Relaxed structures: Pmmn Cu3Sn(001) on I4/mmm WSi2(001)

3 cells of Cu3Sn(001) on 7 of WSi2(001), with [1-10] along [120]; the film is strained by +4.1% and −1.6% in the plane and −1.4% along its normal. The learned potential PET-MAD placed the film on the substrate, for up to three pairs of terminations. DFT then relaxed up to 6 Å on each side of the interface, with the rest of the substrate held and the rest of the film rigid, and the same atoms of each slab alone.

The interface (54 Cu, 42 Si, 18 Sn and 21 W atoms), relaxed in r2SCAN+rVV10:
135
Lattice="3.2036 6.4072 0 -9.6108 3.2036 0 0 0 38.4" pbc="T T F"
Si -4.8 1.6 6.888
Si -1.596 1.6 6.888
Si -8.003 4.804 6.888
Si -4.8 4.804 6.888
Si -1.596 4.804 6.888
Si 1.607 4.804 6.888
Si -4.8 8.007 6.888
W -9.608 3.203 8.164
W -6.405 3.203 8.164
W -3.201 3.203 8.164
W 0.003 3.203 8.164
W -6.405 6.407 8.164
W -3.201 6.407 8.164
W 0.003 6.406 8.164
Si -4.802 1.6 9.415
Si -1.598 1.6 9.415
Si -8.005 4.804 9.415
Si -4.802 4.804 9.415
Si -1.598 4.804 9.415
Si 1.605 4.804 9.415
Si -4.802 8.007 9.415
Si -9.61 3.203 10.72
Si -6.406 3.203 10.72
Si -3.202 3.203 10.72
Si 0.001 3.203 10.72
Si -6.406 6.406 10.72
Si -3.202 6.406 10.72
Si 0.001 6.406 10.72
W -4.805 1.602 12.01
W -1.602 1.602 12.01
W -8.009 4.805 12.01
W -4.805 4.805 12.01
W -1.602 4.805 12.01
W 1.602 4.805 12.01
W -4.805 8.009 12.01
Si -6.409 3.211 13.308
Si -3.212 3.217 13.298
Si 0.005 3.207 13.301
Si -6.409 6.404 13.317
Si -3.204 6.417 13.315
Si 0 6.402 13.288
Si -6.4 9.597 13.308
Si -4.808 1.622 14.616
Si -1.602 1.597 14.568
Si -1.606 4.822 14.621
Si 1.594 4.782 14.634
Si -8.003 4.793 14.652
Si -4.799 4.839 14.66
Si -4.81 7.996 14.672
W -3.174 3.229 15.845
W -0.014 6.424 15.817
W -6.394 3.219 15.899
W -0.003 3.179 15.863
W 3.162 6.376 15.905
W -6.421 6.396 15.969
W -3.175 6.452 15.983
Si -1.642 1.548 17.029
Si -4.703 1.726 17.166
Si -1.496 4.83 17.194
Si 1.428 4.813 17.22
Si -8.047 4.658 17.253
Si -4.763 4.72 17.262
Si -4.816 8.164 17.285
Cu -6.305 3.384 18.743
Sn -6.513 6.305 18.931
Cu 2.487 5.885 19.006
Sn -2.863 6.837 19.007
Sn -1.367 2.075 19.45
Cu -4.061 2.357 19.446
Cu -1.79 4.575 19.473
Cu 0.667 3.999 19.561
Cu -8.468 4.478 19.64
Cu -4.428 4.814 19.689
Cu -4.892 8.303 19.719
Cu -0.011 6.417 19.754
Cu -5.922 2.19 21.115
Cu -6.487 4.843 21.189
Cu -6.943 7.531 21.224
Cu -1.057 0.467 21.389
Cu -2.168 5.999 21.418
Cu -1.66 3.386 21.62
Cu -4.594 6.689 21.725
Cu -3.489 1.43 21.882
Cu 0.764 2.479 21.868
Sn -8.254 2.999 22.116
Sn 0.265 5.133 22.114
Sn -4.135 4.038 22.151
Sn -6.706 6.201 23.596
Sn -2.471 7.309 23.624
Sn -1.375 1.898 23.701
Cu -6.211 3.536 23.845
Cu -1.914 4.634 23.842
Cu 2.38 5.662 23.791
Cu -3.8 2.729 24.494
Cu 0.471 3.796 24.494
Cu -8.579 4.338 24.494
Cu -4.308 5.406 24.494
Cu -0.037 6.474 24.494
Cu -4.868 8.068 24.494
Cu -1.13 0.592 25.971
Cu -5.909 2.202 25.972
Cu -1.638 3.27 25.972
Cu -6.469 4.864 25.971
Cu -2.198 5.931 25.971
Cu -6.977 7.541 25.972
Cu -3.521 1.397 26.678
Cu 0.751 2.465 26.678
Cu -4.589 6.737 26.678
Sn -8.325 3 26.823
Sn -4.053 4.068 26.823
Sn 0.218 5.136 26.823
Sn -1.384 1.932 28.331
Sn -6.724 6.203 28.331
Sn -2.452 7.271 28.331
Cu -6.192 3.535 28.515
Cu -1.92 4.603 28.515
Cu 2.351 5.671 28.515
Cu -3.816 2.768 29.143
Cu 0.455 3.836 29.143
Cu -8.566 4.299 29.142
Cu -4.295 5.367 29.142
Cu -0.023 6.435 29.142
Cu -4.884 8.107 29.143
Cu -1.117 0.607 30.671
Cu -5.92 2.188 30.669
Cu -1.649 3.256 30.669
Cu -6.456 4.878 30.671
Cu -2.184 5.946 30.671
Cu -6.988 7.527 30.669
Cu -3.52 1.397 31.182
Cu 0.752 2.465 31.182
Cu -4.588 6.736 31.182
Sn -8.325 3.002 31.564
Sn -4.053 4.07 31.564
Sn 0.218 5.138 31.564

The strained slab of Pmmn Cu3Sn(001) alone (54 Cu and 18 Sn atoms), relaxed in r2SCAN+rVV10:
72
Lattice="3.2036 6.4072 0 -9.6108 3.2036 0 0 0 25.92" pbc="T T F"
Sn -1.382 1.963 6.554
Sn -6.722 6.234 6.554
Sn -2.45 7.302 6.554
Cu -6.188 3.565 7.014
Cu -1.916 4.633 7.014
Cu 2.355 5.7 7.014
Cu -3.786 2.722 7.537
Cu 0.486 3.79 7.537
Cu -8.59 4.407 7.537
Cu -4.318 5.475 7.537
Cu -0.047 6.543 7.537
Cu -4.854 8.061 7.537
Cu -1.139 0.692 9.01
Cu -5.898 2.166 9.01
Cu -1.626 3.233 9.01
Cu -6.478 4.964 9.01
Cu -2.207 6.031 9.01
Cu -6.966 7.505 9.01
Cu -3.518 1.429 9.745
Cu 0.753 2.497 9.745
Cu -4.586 6.768 9.745
Sn -8.324 3.031 9.818
Sn -4.052 4.098 9.818
Sn 0.219 5.166 9.818
Sn -1.383 1.963 11.385
Sn -6.722 6.234 11.385
Sn -2.451 7.302 11.385
Cu -6.188 3.564 11.485
Cu -1.917 4.632 11.485
Cu 2.355 5.7 11.485
Cu -3.799 2.76 12.205
Cu 0.473 3.828 12.205
Cu -8.578 4.37 12.205
Cu -4.306 5.437 12.205
Cu -0.035 6.505 12.205
Cu -4.866 8.099 12.205
Cu -1.128 0.623 13.682
Cu -5.908 2.233 13.682
Cu -1.636 3.301 13.682
Cu -6.468 4.895 13.682
Cu -2.196 5.963 13.682
Cu -6.975 7.573 13.682
Cu -3.519 1.429 14.389
Cu 0.752 2.497 14.389
Cu -4.587 6.768 14.389
Sn -8.323 3.031 14.533
Sn -4.052 4.099 14.533
Sn 0.22 5.167 14.533
Sn -1.383 1.963 16.041
Sn -6.722 6.234 16.041
Sn -2.45 7.302 16.041
Cu -6.19 3.567 16.226
Cu -1.918 4.634 16.226
Cu 2.353 5.702 16.226
Cu -3.814 2.799 16.854
Cu 0.457 3.867 16.854
Cu -8.565 4.33 16.853
Cu -4.293 5.398 16.853
Cu -0.022 6.466 16.853
Cu -4.882 8.139 16.854
Cu -1.115 0.638 18.382
Cu -5.919 2.219 18.38
Cu -1.647 3.287 18.38
Cu -6.454 4.91 18.382
Cu -2.183 5.978 18.382
Cu -6.987 7.559 18.38
Cu -3.518 1.428 18.893
Cu 0.753 2.496 18.893
Cu -4.586 6.767 18.893
Sn -8.323 3.034 19.274
Sn -4.051 4.102 19.274
Sn 0.22 5.169 19.274
